Relaxed crystal structures

AuInGa14O24 (P1), relaxed in r2SCANh:
{"group": "P1", "cell": {"a": 7.727, "b": 7.796, "c": 8.409, "alpha": 72.51, "beta": 75.82, "gamma": 65.64}, "sites": [["Au", "1a", 0.0299, 0.2873, 0.2902], ["In", "1a", 0.9732, 0.7179, 0.7021], ["Ga", "1a", 0.089, 0.0919, 0.7056], ["Ga", "1a", 0.9035, 0.9005, 0.2929], ["Ga", "1a", 0.1696, 0.6742, 0.0412], ["Ga", "1a", 0.8395, 0.3338, 0.9532], ["Ga", "1a", 0.2324, 0.4672, 0.4493], ["Ga", "1a", 0.7734, 0.5338, 0.5422], ["Ga", "1a", 0.2799, 0.039, 0.0371], ["Ga", "1a", 0.7193, 0.9605, 0.9638], ["Ga", "1a", 0.3507, 0.8464, 0.4514], ["Ga", "1a", 0.6441, 0.1558, 0.5532], ["Ga", "1a", 0.4152, 0.4102, 0.7926], ["Ga", "1a", 0.5812, 0.5859, 0.2044], ["Ga", "1a", 0.477, 0.2201, 0.2057], ["Ga", "1a", 0.5229, 0.7892, 0.7904], ["O", "1a", 0.0331, 0.3094, 0.5258], ["O", "1a", 0.9686, 0.6692, 0.458], ["O", "1a", 0.0544, 0.2773, 0.0484], ["O", "1a", 0.9498, 0.732, 0.956], ["O", "1a", 0.1203, 0.8806, 0.1321], ["O", "1a", 0.8748, 0.1307, 0.8664], ["O", "1a", 0.1449, 0.8886, 0.6148], ["O", "1a", 0.8585, 0.0646, 0.4184], ["O", "1a", 0.2144, 0.4614, 0.6847], ["O", "1a", 0.7911, 0.5213, 0.3098], ["O", "1a", 0.26, 0.465, 0.2116], ["O", "1a", 0.781, 0.5521, 0.7776], ["O", "1a", 0.2971, 0.0221, 0.8109], ["O", "1a", 0.6913, 0.9778, 0.1897], ["O", "1a", 0.2913, 0.0663, 0.2701], ["O", "1a", 0.6892, 0.945, 0.7411], ["O", "1a", 0.3771, 0.6207, 0.8732], ["O", "1a", 0.6404, 0.3725, 0.1229], ["O", "1a", 0.3802, 0.6397, 0.3733], ["O", "1a", 0.6264, 0.3635, 0.6297], ["O", "1a", 0.441, 0.2239, 0.4435], ["O", "1a", 0.5602, 0.7756, 0.5554], ["O", "1a", 0.4604, 0.1935, 0.9725], ["O", "1a", 0.5315, 0.8065, 0.0313]]}

AgInGa14O24 (P1), relaxed in r2SCANh:
{"group": "P1", "cell": {"a": 7.607, "b": 7.703, "c": 8.496, "alpha": 72.15, "beta": 75.46, "gamma": 67.34}, "sites": [["Ag", "1a", 0.0269, 0.2869, 0.291], ["In", "1a", 0.9762, 0.7111, 0.7113], ["Ga", "1a", 0.0922, 0.0956, 0.7077], ["Ga", "1a", 0.9089, 0.9059, 0.2916], ["Ga", "1a", 0.1603, 0.6638, 0.0471], ["Ga", "1a", 0.8348, 0.3339, 0.955], ["Ga", "1a", 0.226, 0.4584, 0.4598], ["Ga", "1a", 0.7736, 0.5396, 0.5419], ["Ga", "1a", 0.2806, 0.038, 0.0368], ["Ga", "1a", 0.7189, 0.9605, 0.9637], ["Ga", "1a", 0.3494, 0.8394, 0.4512], ["Ga", "1a", 0.65, 0.1606, 0.5472], ["Ga", "1a", 0.4169, 0.4064, 0.7953], ["Ga", "1a", 0.5845, 0.5913, 0.2044], ["Ga", "1a", 0.477, 0.2076, 0.2105], ["Ga", "1a", 0.522, 0.7888, 0.7903], ["O", "1a", 0.0326, 0.3213, 0.5412], ["O", "1a", 0.9644, 0.6859, 0.464], ["O", "1a", 0.0595, 0.2729, 0.0347], ["O", "1a", 0.9414, 0.7286, 0.9599], ["O", "1a", 0.1264, 0.8683, 0.1328], ["O", "1a", 0.874, 0.1291, 0.8673], ["O", "1a", 0.1356, 0.9008, 0.6076], ["O", "1a", 0.8611, 0.108, 0.3853], ["O", "1a", 0.216, 0.462, 0.6874], ["O", "1a", 0.7839, 0.5442, 0.312], ["O", "1a", 0.2214, 0.4425, 0.2211], ["O", "1a", 0.7726, 0.5543, 0.7812], ["O", "1a", 0.3021, 0.0189, 0.811], ["O", "1a", 0.6988, 0.9796, 0.1892], ["O", "1a", 0.308, 0.0475, 0.2657], ["O", "1a", 0.6977, 0.9475, 0.7287], ["O", "1a", 0.3682, 0.6174, 0.8799], ["O", "1a", 0.6264, 0.3819, 0.1211], ["O", "1a", 0.373, 0.6338, 0.3691], ["O", "1a", 0.6267, 0.3643, 0.6297], ["O", "1a", 0.444, 0.2243, 0.4407], ["O", "1a", 0.5537, 0.773, 0.5598], ["O", "1a", 0.4661, 0.1901, 0.9724], ["O", "1a", 0.5359, 0.8075, 0.0261]]}

InGa14SnO24 (P1), relaxed in r2SCANh:
{"group": "P1", "cell": {"a": 9.908, "b": 7.639, "c": 8.512, "alpha": 57.02, "beta": 62.44, "gamma": 56.27}, "sites": [["In", "1a", 0.7083, 0.5966, 0.747], ["Ga", "1a", 0.0296, 0.6421, 0.0757], ["Ga", "1a", 0.0409, 0.1198, 0.7047], ["Ga", "1a", 0.1985, 0.6168, 0.6313], ["Ga", "1a", 0.2049, 0.0968, 0.2471], ["Ga", "1a", 0.2885, 0.8912, 0.9402], ["Ga", "1a", 0.4474, 0.354, 0.8785], ["Ga", "1a", 0.4557, 0.8462, 0.4975], ["Ga", "1a", 0.5382, 0.1406, 0.5795], ["Ga", "1a", 0.5448, 0.6372, 0.1965], ["Ga", "1a", 0.7028, 0.1023, 0.1321], ["Ga", "1a", 0.7845, 0.8943, 0.8278], ["Ga", "1a", 0.7915, 0.3767, 0.4437], ["Ga", "1a", 0.948, 0.8742, 0.3732], ["Ga", "1a", 0.9597, 0.3514, 0.9977], ["Sn", "1a", 0.2848, 0.3931, 0.3261], ["O", "1a", 0.0224, 0.624, 0.8478], ["O", "1a", 0.0433, 0.6259, 0.3084], ["O", "1a", 0.1153, 0.8662, 0.4209], ["O", "1a", 0.1289, 0.8648, 0.908], ["O", "1a", 0.186, 0.1279, 0.0171], ["O", "1a", 0.2153, 0.1142, 0.4815], ["O", "1a", 0.2679, 0.3705, 0.0962], ["O", "1a", 0.3076, 0.367, 0.5658], ["O", "1a", 0.3647, 0.6168, 0.6739], ["O", "1a", 0.3829, 0.6359, 0.1432], ["O", "1a", 0.4335, 0.8823, 0.2658], ["O", "1a", 0.4593, 0.8862, 0.7185], ["O", "1a", 0.5254, 0.1164, 0.3501], ["O", "1a", 0.5537, 0.1081, 0.8126], ["O", "1a", 0.6051, 0.3526, 0.9353], ["O", "1a", 0.6256, 0.374, 0.402], ["O", "1a", 0.6844, 0.6332, 0.4958], ["O", "1a", 0.7256, 0.621, 0.9844], ["O", "1a", 0.7744, 0.8886, 0.5917], ["O", "1a", 0.8057, 0.8644, 0.0575], ["O", "1a", 0.8627, 0.1246, 0.1672], ["O", "1a", 0.8739, 0.1285, 0.6558], ["O", "1a", 0.9572, 0.3632, 0.766], ["O", "1a", 0.9703, 0.3674, 0.2281]]}

In3Ga27Sn2O48 (P1), relaxed in r2SCANh:
{"group": "P1", "cell": {"a": 15.347, "b": 7.733, "c": 8.517, "alpha": 72.66, "beta": 75.44, "gamma": 67.36}, "sites": [["Sn", "1a", 0.0808, 0.6302, 1.0332], ["Sn", "1a", 0.5133, 0.2896, 0.2892], ["In", "1a", 0.0135, 0.2787, 0.2978], ["In", "1a", 0.4917, 0.7064, 0.7154], ["In", "1a", 0.9842, 0.7169, 0.7065], ["Ga", "1a", 0.0453, 0.0938, 0.7136], ["Ga", "1a", 0.5442, 0.097, 0.7063], ["Ga", "1a", 0.4549, 0.9024, 0.296], ["Ga", "1a", 0.953, 0.9005, 0.2886], ["Ga", "1a", 0.5816, 0.6702, 0.0447], ["Ga", "1a", 0.4147, 0.3363, 0.9538], ["Ga", "1a", 0.9182, 0.3392, 0.9531], ["Ga", "1a", 0.119, 0.4445, 0.4698], ["Ga", "1a", 0.6151, 0.4666, 0.4564], ["Ga", "1a", 0.3869, 0.5394, 0.5452], ["Ga", "1a", 0.8867, 0.5406, 0.5411], ["Ga", "1a", 0.14, 0.0309, 0.0413], ["Ga", "1a", 0.6376, 0.0397, 0.0343], ["Ga", "1a", 0.359, 0.9599, 0.9693], ["Ga", "1a", 0.8512, 0.9787, 0.9577], ["Ga", "1a", 0.1767, 0.8344, 0.4559], ["Ga", "1a", 0.6741, 0.8439, 0.4503], ["Ga", "1a", 0.3307, 0.1564, 0.5529], ["Ga", "1a", 0.8232, 0.163, 0.5423], ["Ga", "1a", 0.2094, 0.4055, 0.7997], ["Ga", "1a", 0.7099, 0.4104, 0.7915], ["Ga", "1a", 0.2913, 0.5913, 0.2045], ["Ga", "1a", 0.794, 0.6013, 0.1997], ["Ga", "1a", 0.24, 0.1994, 0.2226], ["Ga", "1a", 0.74, 0.2167, 0.2068], ["Ga", "1a", 0.2642, 0.8024, 0.7794], ["Ga", "1a", 0.7593, 0.7944, 0.7875], ["O", "1a", 0.0162, 0.3135, 0.545], ["O", "1a", 0.5198, 0.3112, 0.5262], ["O", "1a", 0.4852, 0.6803, 0.4625], ["O", "1a", 0.9793, 0.6844, 0.4647], ["O", "1a", 0.0257, 0.2575, 0.0498], ["O", "1a", 0.5238, 0.2711, 0.0517], ["O", "1a", 0.4719, 0.7291, 0.9631], ["O", "1a", 0.9473, 0.7475, 0.9525], ["O", "1a", 0.0629, 0.8584, 0.1323], ["O", "1a", 0.5616, 0.8724, 0.1347], ["O", "1a", 0.4376, 0.1282, 0.8686], ["O", "1a", 0.934, 0.1353, 0.8667], ["O", "1a", 0.0709, 0.8941, 0.615], ["O", "1a", 0.5678, 0.8989, 0.6086], ["O", "1a", 0.4378, 0.1042, 0.3894], ["O", "1a", 0.931, 0.0967, 0.3905], ["O", "1a", 0.1088, 0.4656, 0.6885], ["O", "1a", 0.6104, 0.4599, 0.6846], ["O", "1a", 0.3962, 0.5236, 0.3127], ["O", "1a", 0.8934, 0.5343, 0.3123], ["O", "1a", 0.1204, 0.4163, 0.2532], ["O", "1a", 0.6071, 0.4471, 0.2173], ["O", "1a", 0.3994, 0.5436, 0.7729], ["O", "1a", 0.8839, 0.5564, 0.7788], ["O", "1a", 0.1511, 0.0197, 0.8135], ["O", "1a", 0.6467, 0.0243, 0.8103], ["O", "1a", 0.3513, 0.9777, 0.1942], ["O", "1a", 0.845, 0.9863, 0.1891], ["O", "1a", 0.1529, 0.0419, 0.2727], ["O", "1a", 0.6448, 0.0638, 0.273], ["O", "1a", 0.3532, 0.9428, 0.731], ["O", "1a", 0.8403, 0.9574, 0.7234], ["O", "1a", 0.2115, 0.6108, 0.8665], ["O", "1a", 0.6832, 0.6222, 0.8765], ["O", "1a", 0.3167, 0.3743, 0.1285], ["O", "1a", 0.812, 0.3916, 0.1166], ["O", "1a", 0.1909, 0.627, 0.3756], ["O", "1a", 0.6867, 0.6419, 0.3639], ["O", "1a", 0.3165, 0.3616, 0.633], ["O", "1a", 0.8129, 0.366, 0.6263], ["O", "1a", 0.2297, 0.2061, 0.455], ["O", "1a", 0.7211, 0.2359, 0.4332], ["O", "1a", 0.2833, 0.7773, 0.5498], ["O", "1a", 0.7749, 0.7747, 0.5583], ["O", "1a", 0.2346, 0.1848, 0.9759], ["O", "1a", 0.7279, 0.1988, 0.9736], ["O", "1a", 0.2704, 0.8079, 0.0308], ["O", "1a", 0.758, 0.8186, 0.028]]}

InGa14SbO24 (P1), relaxed in r2SCANh:
{"group": "P1", "cell": {"a": 7.692, "b": 7.763, "c": 8.511, "alpha": 72.16, "beta": 75.62, "gamma": 66.91}, "sites": [["Sb", "1a", 0.0141, 0.2861, 0.2902], ["In", "1a", 0.9774, 0.7152, 0.7088], ["Ga", "1a", 0.0924, 0.0965, 0.7094], ["Ga", "1a", 0.9068, 0.9018, 0.2903], ["Ga", "1a", 0.1669, 0.6694, 0.045], ["Ga", "1a", 0.8318, 0.3341, 0.9508], ["Ga", "1a", 0.2244, 0.4612, 0.4603], ["Ga", "1a", 0.7727, 0.5393, 0.5473], ["Ga", "1a", 0.286, 0.0367, 0.0359], ["Ga", "1a", 0.721, 0.9599, 0.9621], ["Ga", "1a", 0.3525, 0.8386, 0.4507], ["Ga", "1a", 0.639, 0.1587, 0.5527], ["Ga", "1a", 0.4186, 0.4103, 0.7942], ["Ga", "1a", 0.5765, 0.5931, 0.2042], ["Ga", "1a", 0.4791, 0.2078, 0.2097], ["Ga", "1a", 0.524, 0.7881, 0.7916], ["O", "1a", 0.029, 0.3298, 0.5556], ["O", "1a", 0.9629, 0.685, 0.4629], ["O", "1a", 0.0521, 0.272, 0.0381], ["O", "1a", 0.9486, 0.731, 0.9576], ["O", "1a", 0.1266, 0.873, 0.1339], ["O", "1a", 0.8733, 0.1287, 0.866], ["O", "1a", 0.1348, 0.9076, 0.602], ["O", "1a", 0.8426, 0.1012, 0.3896], ["O", "1a", 0.2188, 0.4709, 0.6858], ["O", "1a", 0.7801, 0.5371, 0.3124], ["O", "1a", 0.2293, 0.4499, 0.2176], ["O", "1a", 0.7731, 0.5578, 0.7822], ["O", "1a", 0.3023, 0.0175, 0.8123], ["O", "1a", 0.7025, 0.9817, 0.1829], ["O", "1a", 0.3287, 0.0356, 0.2589], ["O", "1a", 0.6966, 0.9464, 0.732], ["O", "1a", 0.3725, 0.6197, 0.8785], ["O", "1a", 0.6297, 0.3801, 0.1217], ["O", "1a", 0.3725, 0.6333, 0.3714], ["O", "1a", 0.6269, 0.3632, 0.6292], ["O", "1a", 0.4371, 0.2248, 0.4426], ["O", "1a", 0.5544, 0.7714, 0.5614], ["O", "1a", 0.4646, 0.1928, 0.9695], ["O", "1a", 0.5388, 0.8055, 0.0244]]}

In2Ga13RhO24 (P1), relaxed in r2SCANh:
{"group": "P1", "cell": {"a": 7.642, "b": 7.748, "c": 8.496, "alpha": 72.01, "beta": 75.5, "gamma": 67.04}, "sites": [["In", "1a", 0.0193, 0.2903, 0.288], ["In", "1a", 0.9767, 0.7118, 0.7103], ["Ga", "1a", 0.0921, 0.0961, 0.7063], ["Ga", "1a", 0.9055, 0.905, 0.2924], ["Ga", "1a", 0.1642, 0.6675, 0.0457], ["Ga", "1a", 0.8376, 0.3333, 0.9527], ["Ga", "1a", 0.2253, 0.462, 0.4594], ["Ga", "1a", 0.7732, 0.5401, 0.5421], ["Ga", "1a", 0.2789, 0.0378, 0.0346], ["Ga", "1a", 0.7215, 0.9589, 0.9618], ["Ga", "1a", 0.3506, 0.8406, 0.4521], ["Ga", "1a", 0.6496, 0.1598, 0.5478], ["Ga", "1a", 0.4176, 0.408, 0.7939], ["Ga", "1a", 0.5826, 0.5943, 0.2063], ["Rh", "1a", 0.4684, 0.2147, 0.2035], ["Ga", "1a", 0.5235, 0.788, 0.7911], ["O", "1a", 0.0339, 0.3177, 0.5361], ["O", "1a", 0.9643, 0.6837, 0.4641], ["O", "1a", 0.0585, 0.2716, 0.0378], ["O", "1a", 0.9451, 0.7277, 0.9595], ["O", "1a", 0.124, 0.8712, 0.1332], ["O", "1a", 0.8751, 0.1291, 0.8665], ["O", "1a", 0.1374, 0.8988, 0.6095], ["O", "1a", 0.8624, 0.1001, 0.3908], ["O", "1a", 0.2159, 0.4625, 0.6878], ["O", "1a", 0.7835, 0.5403, 0.3137], ["O", "1a", 0.2193, 0.45, 0.2232], ["O", "1a", 0.7751, 0.5542, 0.7796], ["O", "1a", 0.3018, 0.0175, 0.8103], ["O", "1a", 0.6987, 0.9737, 0.1876], ["O", "1a", 0.2977, 0.0515, 0.2685], ["O", "1a", 0.6978, 0.9466, 0.7304], ["O", "1a", 0.3725, 0.6151, 0.8809], ["O", "1a", 0.6379, 0.3825, 0.1238], ["O", "1a", 0.372, 0.6376, 0.3702], ["O", "1a", 0.6277, 0.3636, 0.63], ["O", "1a", 0.4416, 0.2284, 0.4443], ["O", "1a", 0.5546, 0.7739, 0.5604], ["O", "1a", 0.4674, 0.1871, 0.9694], ["O", "1a", 0.5346, 0.8079, 0.026]]}

In2Ga13RhO24 (P1), relaxed in r2SCANh:
{"group": "P1", "cell": {"a": 7.455, "b": 7.558, "c": 8.599, "alpha": 73.13, "beta": 74.29, "gamma": 70.64}, "sites": [["In", "1a", 0.0077, 0.2777, 0.2938], ["In", "1a", 0.9863, 0.7081, 0.7088], ["Ga", "1a", 0.1096, 0.1028, 0.702], ["Ga", "1a", 0.8877, 0.8928, 0.3014], ["Ga", "1a", 0.1521, 0.6576, 0.0485], ["Ga", "1a", 0.8476, 0.3362, 0.9482], ["Ga", "1a", 0.2225, 0.4702, 0.4499], ["Ga", "1a", 0.7839, 0.5069, 0.548], ["Ga", "1a", 0.2801, 0.0355, 0.0402], ["Ga", "1a", 0.729, 0.9516, 0.9669], ["Ga", "1a", 0.3646, 0.8624, 0.4449], ["Rh", "1a", 0.589, 0.0987, 0.5779], ["Ga", "1a", 0.4061, 0.3935, 0.7929], ["Ga", "1a", 0.5878, 0.5935, 0.2099], ["Ga", "1a", 0.4713, 0.2213, 0.197], ["Ga", "1a", 0.5324, 0.7695, 0.8053], ["O", "1a", 0.0309, 0.3093, 0.5325], ["O", "1a", 0.9677, 0.6766, 0.4661], ["O", "1a", 0.063, 0.2697, 0.0395], ["O", "1a", 0.934, 0.7081, 0.968], ["O", "1a", 0.1107, 0.871, 0.1305], ["O", "1a", 0.8931, 0.1228, 0.868], ["O", "1a", 0.1514, 0.9013, 0.6093], ["O", "1a", 0.8325, 0.0903, 0.4048], ["O", "1a", 0.2012, 0.4503, 0.6892], ["O", "1a", 0.7874, 0.5403, 0.3169], ["O", "1a", 0.2184, 0.4503, 0.2155], ["O", "1a", 0.7654, 0.542, 0.7726], ["O", "1a", 0.3345, 0.0379, 0.7885], ["O", "1a", 0.685, 0.9757, 0.1894], ["O", "1a", 0.2881, 0.0572, 0.2659], ["O", "1a", 0.7232, 0.9179, 0.7558], ["O", "1a", 0.3573, 0.6176, 0.8699], ["O", "1a", 0.6373, 0.3892, 0.1135], ["O", "1a", 0.3788, 0.6478, 0.3772], ["O", "1a", 0.6141, 0.346, 0.6265], ["O", "1a", 0.4262, 0.2499, 0.4154], ["O", "1a", 0.5625, 0.8341, 0.5532], ["O", "1a", 0.4691, 0.1916, 0.9731], ["O", "1a", 0.5185, 0.8026, 0.0334]]}

In3Ga27Rh2O48 (P1), relaxed in r2SCANh:
{"group": "P1", "cell": {"a": 7.519, "b": 7.619, "c": 17.051, "alpha": 72.75, "beta": 74.9, "gamma": 68.89}, "sites": [["Rh", "1a", 0.5902, 0.1008, 0.2892], ["Rh", "1a", 0.0387, 0.2816, 0.6473], ["In", "1a", 0.0029, 0.2801, 0.1477], ["In", "1a", 0.99, 0.7062, 0.3557], ["In", "1a", 0.9732, 0.7117, 0.8545], ["Ga", "1a", 0.1088, 0.0994, 0.3526], ["Ga", "1a", 0.8834, 0.8985, 0.1509], ["Ga", "1a", 0.1652, 0.6512, 0.5254], ["Ga", "1a", 0.849, 0.3312, 0.4792], ["Ga", "1a", 0.2194, 0.4735, 0.2246], ["Ga", "1a", 0.782, 0.5118, 0.2747], ["Ga", "1a", 0.2879, 0.0378, 0.5196], ["Ga", "1a", 0.7357, 0.9506, 0.4847], ["Ga", "1a", 0.3621, 0.8602, 0.2231], ["Ga", "1a", 0.416, 0.3932, 0.397], ["Ga", "1a", 0.5808, 0.5971, 0.1032], ["Ga", "1a", 0.4634, 0.2246, 0.0982], ["Ga", "1a", 0.5372, 0.7695, 0.4038], ["Ga", "1a", 0.0921, 0.0986, 0.8517], ["Ga", "1a", 0.9146, 0.9044, 0.6453], ["Ga", "1a", 0.1472, 0.668, 0.0229], ["Ga", "1a", 0.8335, 0.3387, 0.9742], ["Ga", "1a", 0.2294, 0.4566, 0.7289], ["Ga", "1a", 0.773, 0.5387, 0.7691], ["Ga", "1a", 0.2679, 0.0378, 0.0193], ["Ga", "1a", 0.7114, 0.9621, 0.9812], ["Ga", "1a", 0.3519, 0.8437, 0.7247], ["Ga", "1a", 0.6529, 0.1573, 0.7726], ["Ga", "1a", 0.4071, 0.406, 0.8967], ["Ga", "1a", 0.5968, 0.5847, 0.6044], ["Ga", "1a", 0.4823, 0.2066, 0.6049], ["Ga", "1a", 0.5162, 0.7898, 0.8944], ["O", "1a", 0.0316, 0.3107, 0.2675], ["O", "1a", 0.9633, 0.6774, 0.2343], ["O", "1a", 0.0642, 0.268, 0.5265], ["O", "1a", 0.9459, 0.708, 0.4853], ["O", "1a", 0.1064, 0.8715, 0.0691], ["O", "1a", 0.8976, 0.1204, 0.4371], ["O", "1a", 0.1521, 0.8981, 0.3063], ["O", "1a", 0.8311, 0.0928, 0.204], ["O", "1a", 0.2093, 0.4503, 0.3452], ["O", "1a", 0.7799, 0.5439, 0.1586], ["O", "1a", 0.2076, 0.4531, 0.107], ["O", "1a", 0.7714, 0.5405, 0.3891], ["O", "1a", 0.3354, 0.0364, 0.3959], ["O", "1a", 0.6807, 0.9824, 0.094], ["O", "1a", 0.2859, 0.0594, 0.1327], ["O", "1a", 0.7264, 0.9169, 0.3794], ["O", "1a", 0.3687, 0.6142, 0.4369], ["O", "1a", 0.6248, 0.3919, 0.0569], ["O", "1a", 0.3739, 0.6494, 0.1878], ["O", "1a", 0.6212, 0.3443, 0.3139], ["O", "1a", 0.4237, 0.253, 0.2073], ["O", "1a", 0.5618, 0.8318, 0.2778], ["O", "1a", 0.4738, 0.1869, 0.4886], ["O", "1a", 0.5314, 0.8011, 0.5181], ["O", "1a", 0.0345, 0.3131, 0.7637], ["O", "1a", 0.969, 0.6841, 0.73], ["O", "1a", 0.0482, 0.2719, 0.0209], ["O", "1a", 0.929, 0.7287, 0.9792], ["O", "1a", 0.132, 0.8663, 0.563], ["O", "1a", 0.8702, 0.132, 0.9309], ["O", "1a", 0.1373, 0.899, 0.8035], ["O", "1a", 0.8671, 0.1083, 0.6913], ["O", "1a", 0.206, 0.4563, 0.8437], ["O", "1a", 0.8025, 0.5182, 0.6564], ["O", "1a", 0.2267, 0.4373, 0.6117], ["O", "1a", 0.7689, 0.5534, 0.8871], ["O", "1a", 0.2971, 0.0199, 0.9056], ["O", "1a", 0.7002, 0.9723, 0.5968], ["O", "1a", 0.2947, 0.0569, 0.6358], ["O", "1a", 0.6956, 0.9474, 0.8634], ["O", "1a", 0.3569, 0.6211, 0.9375], ["O", "1a", 0.6322, 0.3816, 0.5589], ["O", "1a", 0.3795, 0.6336, 0.6849], ["O", "1a", 0.6206, 0.3648, 0.8143], ["O", "1a", 0.4467, 0.2223, 0.7198], ["O", "1a", 0.5573, 0.7747, 0.7775], ["O", "1a", 0.4585, 0.194, 0.9849], ["O", "1a", 0.5239, 0.8094, 0.013]]}

In2Ga13RhO24 (P1), relaxed in r2SCANh:
{"group": "P1", "cell": {"a": 7.546, "b": 7.652, "c": 17.094, "alpha": 72.65, "beta": 75, "gamma": 68.81}, "sites": [["Rh", "1a", 0.5912, 0.1018, 0.2885], ["Rh", "1a", 0.5249, 0.7849, 0.8984], ["In", "1a", 0.0037, 0.2802, 0.1483], ["In", "1a", 0.9907, 0.7054, 0.3555], ["In", "1a", 0.9778, 0.712, 0.8547], ["In", "1a", 0.0254, 0.2852, 0.6438], ["Ga", "1a", 0.1093, 0.0974, 0.3522], ["Ga", "1a", 0.8836, 0.8993, 0.1514], ["Ga", "1a", 0.1709, 0.6549, 0.5239], ["Ga", "1a", 0.8463, 0.3294, 0.4762], ["Ga", "1a", 0.22, 0.4747, 0.2242], ["Ga", "1a", 0.7842, 0.5095, 0.2743], ["Ga", "1a", 0.2905, 0.0371, 0.5179], ["Ga", "1a", 0.7375, 0.9482, 0.4838], ["Ga", "1a", 0.3621, 0.8604, 0.2231], ["Ga", "1a", 0.4168, 0.3938, 0.3959], ["Ga", "1a", 0.5805, 0.5955, 0.1041], ["Ga", "1a", 0.4634, 0.2264, 0.098], ["Ga", "1a", 0.5379, 0.7707, 0.4017], ["Ga", "1a", 0.0937, 0.0986, 0.8529], ["Ga", "1a", 0.9121, 0.8972, 0.6456], ["Ga", "1a", 0.1444, 0.6688, 0.0238], ["Ga", "1a", 0.834, 0.3384, 0.9749], ["Ga", "1a", 0.2275, 0.4564, 0.7293], ["Ga", "1a", 0.772, 0.5373, 0.77], ["Ga", "1a", 0.2663, 0.0387, 0.0211], ["Ga", "1a", 0.7127, 0.9643, 0.9822], ["Ga", "1a", 0.3536, 0.8425, 0.7253], ["Ga", "1a", 0.6465, 0.1541, 0.7741], ["Ga", "1a", 0.4074, 0.4048, 0.8968], ["Ga", "1a", 0.5868, 0.5883, 0.6042], ["Ga", "1a", 0.4828, 0.2066, 0.6041], ["O", "1a", 0.0337, 0.3102, 0.2675], ["O", "1a", 0.9628, 0.6771, 0.2342], ["O", "1a", 0.0669, 0.268, 0.5186], ["O", "1a", 0.9506, 0.7079, 0.4847], ["O", "1a", 0.1054, 0.8717, 0.0698], ["O", "1a", 0.8954, 0.1192, 0.4347], ["O", "1a", 0.1522, 0.8973, 0.3059], ["O", "1a", 0.832, 0.0932, 0.2041], ["O", "1a", 0.2118, 0.4534, 0.3433], ["O", "1a", 0.7799, 0.5423, 0.1589], ["O", "1a", 0.2062, 0.454, 0.1078], ["O", "1a", 0.7713, 0.5409, 0.3875], ["O", "1a", 0.3359, 0.0358, 0.3947], ["O", "1a", 0.681, 0.9844, 0.0946], ["O", "1a", 0.2861, 0.0609, 0.1333], ["O", "1a", 0.7267, 0.9149, 0.3788], ["O", "1a", 0.3718, 0.6143, 0.4355], ["O", "1a", 0.6235, 0.395, 0.0559], ["O", "1a", 0.3739, 0.6511, 0.1875], ["O", "1a", 0.6223, 0.3443, 0.3135], ["O", "1a", 0.4267, 0.2569, 0.2063], ["O", "1a", 0.5611, 0.8358, 0.2768], ["O", "1a", 0.4736, 0.1879, 0.4875], ["O", "1a", 0.5302, 0.8009, 0.5163], ["O", "1a", 0.0332, 0.3143, 0.7666], ["O", "1a", 0.9695, 0.6809, 0.7306], ["O", "1a", 0.0473, 0.2721, 0.022], ["O", "1a", 0.9262, 0.7294, 0.9801], ["O", "1a", 0.1305, 0.869, 0.5628], ["O", "1a", 0.8722, 0.1319, 0.9321], ["O", "1a", 0.1379, 0.9028, 0.8029], ["O", "1a", 0.8614, 0.0966, 0.6946], ["O", "1a", 0.2068, 0.4564, 0.8437], ["O", "1a", 0.7886, 0.5337, 0.6563], ["O", "1a", 0.2341, 0.4414, 0.6099], ["O", "1a", 0.7733, 0.5519, 0.8867], ["O", "1a", 0.2968, 0.0246, 0.9075], ["O", "1a", 0.7022, 0.9746, 0.5943], ["O", "1a", 0.3037, 0.0504, 0.6342], ["O", "1a", 0.7007, 0.9492, 0.8652], ["O", "1a", 0.3466, 0.6198, 0.9374], ["O", "1a", 0.6379, 0.379, 0.5597], ["O", "1a", 0.3742, 0.6347, 0.6857], ["O", "1a", 0.6205, 0.3622, 0.8144], ["O", "1a", 0.4443, 0.2221, 0.7195], ["O", "1a", 0.5598, 0.7731, 0.7772], ["O", "1a", 0.4593, 0.1948, 0.9858], ["O", "1a", 0.5206, 0.8133, 0.0156]]}

In2Ga13SbO24 (P1), relaxed in r2SCANh:
{"group": "P1", "cell": {"a": 7.617, "b": 7.774, "c": 8.586, "alpha": 73.54, "beta": 75.1, "gamma": 68.26}, "sites": [["In", "1a", 0.0187, 0.288, 0.2887], ["In", "1a", 0.9919, 0.6973, 0.7187], ["Ga", "1a", 0.0971, 0.095, 0.7037], ["Ga", "1a", 0.9011, 0.9033, 0.2964], ["Ga", "1a", 0.1662, 0.6677, 0.0492], ["Ga", "1a", 0.8421, 0.3299, 0.9462], ["Ga", "1a", 0.2174, 0.4748, 0.4447], ["Ga", "1a", 0.7735, 0.5447, 0.5405], ["Ga", "1a", 0.2788, 0.0346, 0.0389], ["Ga", "1a", 0.734, 0.9406, 0.9712], ["Ga", "1a", 0.3544, 0.848, 0.4469], ["Sb", "1a", 0.6077, 0.1482, 0.5675], ["Ga", "1a", 0.4152, 0.4061, 0.7975], ["Ga", "1a", 0.5825, 0.5882, 0.2064], ["Ga", "1a", 0.4739, 0.2212, 0.187], ["Ga", "1a", 0.5303, 0.7768, 0.8], ["O", "1a", 0.0416, 0.3133, 0.5332], ["O", "1a", 0.9637, 0.6846, 0.4627], ["O", "1a", 0.0546, 0.2619, 0.0427], ["O", "1a", 0.9519, 0.7142, 0.9694], ["O", "1a", 0.1209, 0.8708, 0.1397], ["O", "1a", 0.8779, 0.1229, 0.8633], ["O", "1a", 0.1394, 0.8988, 0.6053], ["O", "1a", 0.8478, 0.1016, 0.3997], ["O", "1a", 0.2236, 0.4576, 0.6803], ["O", "1a", 0.7804, 0.5325, 0.3166], ["O", "1a", 0.2122, 0.4537, 0.2121], ["O", "1a", 0.7824, 0.5433, 0.7759], ["O", "1a", 0.3016, 0.0046, 0.8178], ["O", "1a", 0.6972, 0.9851, 0.1862], ["O", "1a", 0.2994, 0.0574, 0.2684], ["O", "1a", 0.7244, 0.9035, 0.7609], ["O", "1a", 0.3713, 0.6157, 0.8793], ["O", "1a", 0.631, 0.3888, 0.1065], ["O", "1a", 0.3696, 0.6455, 0.3676], ["O", "1a", 0.6287, 0.3726, 0.6297], ["O", "1a", 0.4421, 0.2704, 0.3952], ["O", "1a", 0.5569, 0.7798, 0.5604], ["O", "1a", 0.4614, 0.1926, 0.9697], ["O", "1a", 0.5292, 0.8048, 0.0371]]}
